Relaxed structures: Fdd2 Ba3P4(110) on Fm-3m MgO(100)

1 cell of Ba3P4(110) on 8 of MgO(100), with [001] along [011]; the film is strained by +0.8% and −4.3% in the plane and +1.4% along its normal. The learned potential PET-MAD placed the film on the substrate, for up to three pairs of terminations. DFT then relaxed up to 6 Å on each side of the interface, with the rest of the substrate held and the rest of the film rigid, and the same atoms of each slab alone.

The strained slab of Fdd2 Ba3P4(110) alone (24 Ba and 32 P atoms), relaxed in r2SCAN+rVV10:
56
Lattice="5.9181 0 0 0 11.8363 0 0 0 35.84" pbc="T T F"
P 5.194 10.235 6.563
Ba 0.574 7.485 7.206
Ba 5.163 1.382 7.273
P 4.906 4.58 8.12
P 3.676 6.436 8.195
P 0.642 10.511 8.23
Ba 3.54 9.795 9.136
Ba 2.017 4.143 9.435
P 3.535 1.459 9.94
P 4.981 3.154 9.959
P 0.554 9.182 10.151
Ba 0.591 0.413 11.095
Ba 5.056 6.339 11.118
P 5.072 9.457 11.889
P 2.141 5.514 12.338
Ba 2.109 8.742 12.996
Ba 3.599 2.737 13.081
P 3.497 5.875 14.05
P 2.016 0.019 14.123
P 0.673 1.785 14.093
Ba 0.548 5.176 14.996
Ba 4.991 11.101 14.998
P 3.498 4.487 15.949
P 0.672 8.578 15.894
P 2.02 10.338 15.877
Ba 3.597 7.62 16.913
Ba 2.109 1.619 16.994
P 2.141 4.843 17.658
P 5.101 0.799 18.166
Ba 5.068 4.027 18.824
Ba 0.64 9.858 18.909
P 0.538 1.159 19.878
P 3.632 8.906 19.922
P 4.975 7.141 19.951
Ba 3.507 0.461 20.825
Ba 2.032 6.386 20.826
P 3.631 3.863 21.723
P 4.979 5.623 21.706
P 0.538 11.608 21.777
Ba 0.638 2.905 22.741
Ba 5.068 8.74 22.823
P 5.1 0.128 23.486
P 2.141 7.92 23.995
Ba 3.593 5.186 24.724
Ba 2.098 11.12 24.669
P 3.53 8.283 25.692
P 2.028 2.459 25.841
P 0.597 4.17 25.882
Ba 4.985 1.475 26.354
Ba 0.59 7.652 26.725
P 3.611 6.878 27.567
P 0.722 11.023 27.607
P 1.981 1.014 27.689
Ba 2.199 4.195 28.538
Ba 3.559 9.975 28.59
P 2.321 7.216 29.287
